Relaxed surfaces of SrRuO4 (I41/a)

Miller indices refer to the conventional cell with roughly a = 5.4 Å, c = 12.1 Å. A slab's termination, or an adsorbate's site, needn't be the most stable one. Unless it was free, the lattice is the bulk crystal's, which may come from another functional.

A (112) slab (32 O, 8 Ru and 8 Sr atoms), relaxed in r2SCAN:
48
Lattice="7.1442 0 0 0 7.6071 0 0 0 28.517" pbc="T T F"
O 3.625 2.489 7.64
O 6.825 2.314 8.579
O 1.815 0.316 8.737
O 6.344 7.059 9.203
Ru 3.857 2.911 9.268
Ru 0.284 0.883 9.381
O 4.806 4.441 9.405
Sr 0.134 4.683 9.557
Sr 3.856 6.781 9.606
O 2.281 3.43 9.994
O 4.366 1.519 10.287
O 1.772 6.156 10.983
O 0.369 1.248 11.135
O 4.84 6.202 11.827
O 6.948 4.328 11.981
Sr 1.885 2.853 12.53
O 4.383 3.349 12.462
Sr 5.436 0.988 12.604
Ru 5.39 4.776 12.727
Ru 1.812 6.637 12.695
O 2.87 0.451 12.803
O 0.228 7.011 13.394
O 2.466 5.221 13.545
O 6.925 2.476 14.067
O 5.448 5.13 14.453
O 2.763 2.385 14.976
O 5.001 0.595 15.127
O 2.359 7.155 15.718
Ru 3.418 0.97 15.827
Ru 6.983 2.83 15.794
Sr 6.937 6.618 15.917
Sr 3.344 4.754 15.991
O 0.845 4.257 16.059
O 5.424 3.278 16.54
O 0.388 1.404 16.694
O 4.86 6.358 17.385
O 3.456 1.45 17.538
O 0.864 6.087 18.233
O 2.949 4.176 18.527
Sr 1.373 0.825 18.915
Sr 5.095 2.924 18.964
O 0.423 3.165 19.116
Ru 4.945 6.723 19.139
O 6.029 0.547 19.317
Ru 1.373 4.695 19.252
O 3.414 7.289 19.784
O 5.549 5.292 19.941
O 1.604 5.117 20.88

A (213) slab (80 O, 20 Ru and 20 Sr atoms), relaxed in r2SCAN with the first 48 atoms held:
120
Lattice="7.1442 0 0 -3.0942 23.7124 0 0 0 25.7324" pbc="T T F"
Ru 1.843 10.667 11.059
Ru 3.868 22.523 11.059
O -0.241 6.224 11.354
O 1.784 18.08 11.354
O 2.455 9.058 11.487
O -2.664 20.914 11.487
O 0.848 0.139 11.625
Sr 3.39 0.641 11.575
O 2.873 11.996 11.625
Sr 5.415 12.497 11.575
O 4.974 4.113 11.832
O 0.259 10.856 11.835
O -0.146 15.969 11.832
O 2.284 22.712 11.835
O 2.36 2.973 12.042
O 4.385 14.83 12.042
Sr -0.182 2.472 12.092
Sr 1.843 14.328 12.092
O 2.778 5.911 12.18
O 4.803 17.767 12.18
O 5.474 8.745 12.313
O 0.354 20.601 12.313
Ru 3.39 4.302 12.608
Ru -1.729 16.158 12.608
Ru -0.182 6.132 13.124
Ru 1.843 17.988 13.124
O 4.878 1.689 13.42
O -0.241 13.545 13.42
O 0.43 4.523 13.552
Sr 3.39 7.962 13.641
O 2.455 16.379 13.552
Sr -1.729 19.819 13.641
O 0.848 7.461 13.691
O 2.873 19.317 13.691
O 5.378 6.321 13.901
O 4.974 11.434 13.897
O 0.259 18.177 13.901
O -0.146 23.291 13.897
O 2.36 10.295 14.107
O -2.76 22.151 14.107
O 0.753 1.376 14.246
Sr -0.182 9.793 14.157
O 2.778 13.232 14.246
Sr 1.843 21.649 14.157
O 3.449 4.21 14.379
O -1.671 16.066 14.379
Ru 3.39 11.623 14.674
Ru -1.729 23.479 14.674
O 1.528 3.178 7.206
O 3.553 15.033 7.207
O 5.459 0.747 7.43
O 0.34 12.602 7.43
O 4.859 3.429 8.08
O -0.259 15.285 8.08
O 0.381 5.692 8.39
O 2.406 17.548 8.39
Sr 0.612 1.012 8.502
Ru 4.594 1.777 8.538
Sr 2.637 12.868 8.502
Ru -0.525 13.633 8.537
Ru 1.388 4.229 8.576
Ru 3.413 16.085 8.576
O 2.95 1.351 9.115
O 4.975 13.206 9.115
O 2.831 4.939 9.333
O 1.801 10.736 9.314
O 4.856 16.795 9.334
O 3.826 22.592 9.314
Sr 5.35 5.3 9.612
Sr 0.231 17.156 9.612
O 0.389 3.302 9.748
O 2.414 15.158 9.748
O -0.177 8.598 9.793
O 1.848 20.454 9.793
O 4.351 7.559 9.891
O -0.768 19.416 9.892
O 5.496 1.477 10.092
Sr 1.82 7.175 10.058
O 4.799 10.458 10.083
O 0.377 13.333 10.092
Sr 3.845 19.031 10.058
O -0.32 22.314 10.083
Ru 5.404 8.883 10.528
Ru 0.285 20.739 10.528
Ru 4.947 1.551 15.204
Ru -0.172 13.407 15.204
O 4.856 8.957 15.64
O 0.433 11.832 15.649
O -0.264 20.813 15.641
O 2.459 23.689 15.649
Sr 1.388 3.259 15.674
Sr 3.413 15.116 15.674
O 6.001 2.875 15.841
O 0.882 14.731 15.841
O 3.385 1.836 15.94
O -1.735 13.692 15.94
O 2.819 7.132 15.984
O -2.301 18.988 15.984
Sr 5.001 5.134 16.121
Sr -0.118 16.991 16.121
O 0.376 5.495 16.399
O 3.431 11.554 16.419
O 2.401 17.351 16.399
O -1.688 23.411 16.419
O 0.258 9.083 16.618
O 2.282 20.94 16.618
Ru 1.82 6.205 17.156
Ru 5.758 8.657 17.195
Sr 2.596 9.422 17.23
Ru 3.845 18.061 17.156
Ru 0.638 20.513 17.195
Sr -2.524 21.278 17.23
O 2.827 4.742 17.342
O 4.852 16.598 17.342
O 5.492 7.005 17.653
O 0.373 18.861 17.653
O 4.893 9.687 18.302
O -0.226 21.544 18.302
O 1.68 7.256 18.526
O 3.705 19.113 18.525

A (114) slab (48 O, 12 Ru and 12 Sr atoms), relaxed in r2SCAN:
72
Lattice="7.6071 0 0 3.8036 9.7181 0 0 0 30.4255" pbc="T T F"
O 8.757 6.553 7.967
O 5.821 6.515 8.12
O 1.532 2.547 8.547
Ru 7.353 6.107 8.9
Sr 3.514 6.983 9.14
O 7.112 4.326 9.23
O 4.363 9.418 9.902
Ru 8.796 3.197 10.081
O 9.492 4.846 10.246
Sr 5.019 3.282 10.265
O 5.277 0.76 10.36
O 7.328 7.091 10.381
O 2.635 2.292 10.947
O 7.411 2.347 10.947
O 4.627 5.73 10.881
Ru 6.804 0.069 10.988
O 10.03 8.063 10.987
Sr 6.782 9.498 11.105
Sr 8.771 6.189 12.276
O 5.372 7.885 12.495
O 4.567 3.042 12.606
Ru 5.002 6.169 12.61
O 7.142 0.289 12.706
O 6.426 5.118 12.763
O 1.478 3.727 12.916
O 8.301 8.542 13.089
Ru 2.905 2.694 13.164
O 2.551 0.965 13.345
O 3.399 5.852 13.295
Sr 6.86 2.702 13.584
Ru 8.519 9.06 14.748
Sr 4.72 9.182 14.687
O 5.289 1.006 14.835
O 8.184 5.959 14.782
O 3.217 3.168 14.89
O 5.308 6.572 14.95
O 8.198 1.842 15.546
O 9.91 8.156 15.487
O 6.126 4.003 15.6
Sr 2.891 5.546 15.748
Ru 6.7 5.667 15.687
O 7.035 8.768 15.654
Sr 4.555 2.307 16.851
O 8.865 4.044 17.091
O 4.212 8.876 17.141
Ru 8.51 2.314 17.271
O 6.918 6.185 17.347
O 2.33 1.282 17.519
O 4.273 4.72 17.729
O 8.792 9.61 17.673
O 6.848 1.968 17.83
Ru 10.216 8.558 17.825
O 9.846 6.843 17.941
Sr 6.448 8.538 18.159
Sr 8.437 5.228 19.33
Ru 4.611 4.94 19.447
O 5.188 6.664 19.448
O 1.173 2.717 19.489
O 4.004 2.662 19.488
O 10.591 8.997 19.555
O 6.138 4.249 20.075
O 7.891 7.635 20.055
O 1.925 0.163 20.19
Sr 6.396 1.727 20.17
Ru 2.619 1.812 20.354
O 3.249 5.309 20.533
O 4.303 0.684 21.206
Sr 4.096 7.743 21.295
Ru 7.865 8.62 21.534
O 2.277 2.462 21.889
O 9.396 8.212 22.316
O 6.461 8.175 22.468
